Relaxed structures from a DFT study of atomic I adsorbed on Al/Sc-terminated Al3Sc(111)

They can include metastable forms and reference structures, such as a clean host or a free molecule. Learned potentials proposed many of the starting structures, and made any amorphous part.

A slab (Al48ISc16), relaxed in rev-vdW-DF2 with the first 32 atoms held:
65
Lattice="11.5808 0 0 -5.7904 10.0292 0 0 0 22.5" pbc="T T F"
Sc 0 0 6
Al 2.895 0 6
Sc 5.79 0 6
Al 8.686 0 6
Al -1.448 2.507 6
Al 1.448 2.507 6
Al 4.343 2.507 6
Al 7.238 2.507 6
Sc -2.895 5.015 6
Al 0 5.015 6
Sc 2.895 5.015 6
Al 5.79 5.015 6
Al -4.343 7.522 6
Al -1.448 7.522 6
Al 1.448 7.522 6
Al 4.343 7.522 6
Al 1.448 0.836 8.364
Al 4.343 0.836 8.364
Al 7.238 0.836 8.364
Al 10.133 0.836 8.364
Sc 0 3.343 8.364
Al 2.895 3.343 8.364
Sc 5.79 3.343 8.364
Al 8.686 3.343 8.364
Al -1.448 5.85 8.364
Al 1.448 5.85 8.364
Al 4.343 5.85 8.364
Al 7.238 5.85 8.364
Sc -2.895 8.358 8.364
Al 0 8.358 8.364
Sc 2.895 8.358 8.364
Al 5.79 8.358 8.364
Sc 2.892 1.673 10.738
Sc 8.689 1.66 10.707
Al 4.336 4.166 10.73
Sc 0.012 6.689 10.707
Al -4.335 9.205 10.73
Al -0.006 1.717 10.763
Al 5.79 1.706 10.771
Al -1.444 4.177 10.785
Al 1.405 4.161 10.763
Al 7.225 4.159 10.787
Al -2.885 6.708 10.787
Al 2.901 6.722 10.767
Sc 5.802 6.679 10.767
Al -1.478 9.177 10.771
Al 1.48 9.175 10.762
Al 4.315 9.17 10.767
Sc -0.009 0.022 13.041
Sc 2.872 5.012 13.041
Sc 0.003 10.028 13.049
Al -1.433 2.525 13.231
Al 7.221 2.469 13.192
Al 5.689 4.941 13.166
Al -0.008 4.993 13.231
Sc 8.666 5.026 13.165
Al 1.47 7.545 13.245
Al -4.33 7.647 13.166
Al -1.423 7.556 13.192
Al 2.887 9.998 13.245
Al 1.42 2.524 13.265
Al 4.355 2.525 13.263
Al 4.323 7.534 13.251
Al -2.904 10.01 13.263
I 7.301 5.813 15.575

A slab (Al48ISc16), relaxed in rev-vdW-DF2 with the first 32 atoms held:
65
Lattice="11.5808 0 0 -5.7904 10.0292 0 0 0 22.5" pbc="T T F"
Sc 0 0 6
Al 2.895 0 6
Sc 5.79 0 6
Al 8.686 0 6
Al -1.448 2.507 6
Al 1.448 2.507 6
Al 4.343 2.507 6
Al 7.238 2.507 6
Sc -2.895 5.015 6
Al 0 5.015 6
Sc 2.895 5.015 6
Al 5.79 5.015 6
Al -4.343 7.522 6
Al -1.448 7.522 6
Al 1.448 7.522 6
Al 4.343 7.522 6
Al 1.448 0.836 8.364
Al 4.343 0.836 8.364
Al 7.238 0.836 8.364
Al 10.133 0.836 8.364
Sc 0 3.343 8.364
Al 2.895 3.343 8.364
Sc 5.79 3.343 8.364
Al 8.686 3.343 8.364
Al -1.448 5.85 8.364
Al 1.448 5.85 8.364
Al 4.343 5.85 8.364
Al 7.238 5.85 8.364
Sc -2.895 8.358 8.364
Al 0 8.358 8.364
Sc 2.895 8.358 8.364
Al 5.79 8.358 8.364
Sc 2.884 1.66 10.711
Sc 8.683 1.675 10.733
Al 7.234 4.163 10.732
Sc -0.016 6.687 10.709
Al 4.322 9.2 10.735
Al -0.002 1.716 10.763
Al 5.785 1.708 10.774
Al -1.417 4.162 10.758
Al 1.433 4.173 10.789
Al 4.346 4.161 10.783
Al -2.907 6.719 10.766
Al 2.879 6.708 10.79
Sc 5.772 6.678 10.769
Al -4.327 9.172 10.762
Al -1.488 9.172 10.767
Al 1.469 9.181 10.766
Sc 0.003 0.019 13.038
Sc -2.879 5.01 13.042
Sc -0.007 10.026 13.051
Al 1.427 2.509 13.242
Al 4.363 2.482 13.181
Al 5.878 4.932 13.171
Al -0.012 4.99 13.226
Sc 2.905 5.02 13.167
Al -4.331 7.536 13.246
Al 1.425 7.562 13.179
Al 4.328 7.644 13.181
Al -2.906 9.993 13.245
Al -1.419 2.53 13.251
Al 7.23 2.511 13.269
Al -1.474 7.532 13.255
Al 2.889 10.011 13.255
I 4.254 5.809 15.581

A slab (Al48ISc16), relaxed in rev-vdW-DF2 with the first 32 atoms held:
65
Lattice="11.5808 0 0 -5.7904 10.0292 0 0 0 22.5" pbc="T T F"
Sc 0 0 6
Al 2.895 0 6
Sc 5.79 0 6
Al 8.686 0 6
Al -1.448 2.507 6
Al 1.448 2.507 6
Al 4.343 2.507 6
Al 7.238 2.507 6
Sc -2.895 5.015 6
Al 0 5.015 6
Sc 2.895 5.015 6
Al 5.79 5.015 6
Al -4.343 7.522 6
Al -1.448 7.522 6
Al 1.448 7.522 6
Al 4.343 7.522 6
Al 1.448 0.836 8.364
Al 4.343 0.836 8.364
Al 7.238 0.836 8.364
Al 10.133 0.836 8.364
Sc 0 3.343 8.364
Al 2.895 3.343 8.364
Sc 5.79 3.343 8.364
Al 8.686 3.343 8.364
Al -1.448 5.85 8.364
Al 1.448 5.85 8.364
Al 4.343 5.85 8.364
Al 7.238 5.85 8.364
Sc -2.895 8.358 8.364
Al 0 8.358 8.364
Sc 2.895 8.358 8.364
Al 5.79 8.358 8.364
Sc 8.698 1.673 10.709
Al 4.351 4.19 10.73
Sc 0.004 6.673 10.707
Sc 5.788 6.687 10.739
Al -4.349 9.18 10.73
Al 0.007 1.707 10.767
Sc 2.908 1.663 10.767
Al 5.802 1.694 10.786
Al -1.414 4.159 10.763
Al 1.421 4.155 10.768
Al 7.209 4.162 10.772
Al -2.895 6.72 10.773
Al 2.89 6.731 10.763
Al -1.46 9.172 10.786
Al 1.453 9.189 10.783
Al 4.302 9.176 10.764
Sc 2.889 5.036 13.041
Sc 5.77 10.026 13.041
Sc -2.89 5.012 13.05
Sc 5.777 0.008 13.158
Al -1.422 2.53 13.242
Al 7.268 2.538 13.197
Al 4.356 2.628 13.167
Al -0.007 4.981 13.241
Al -1.461 7.482 13.195
Al 1.464 7.537 13.231
Al -2.992 9.958 13.169
Al 2.889 10.007 13.232
Al 1.431 2.517 13.257
Al 5.783 4.994 13.261
Al -4.328 7.539 13.26
Al 4.318 7.537 13.267
I 4.418 0.809 15.574
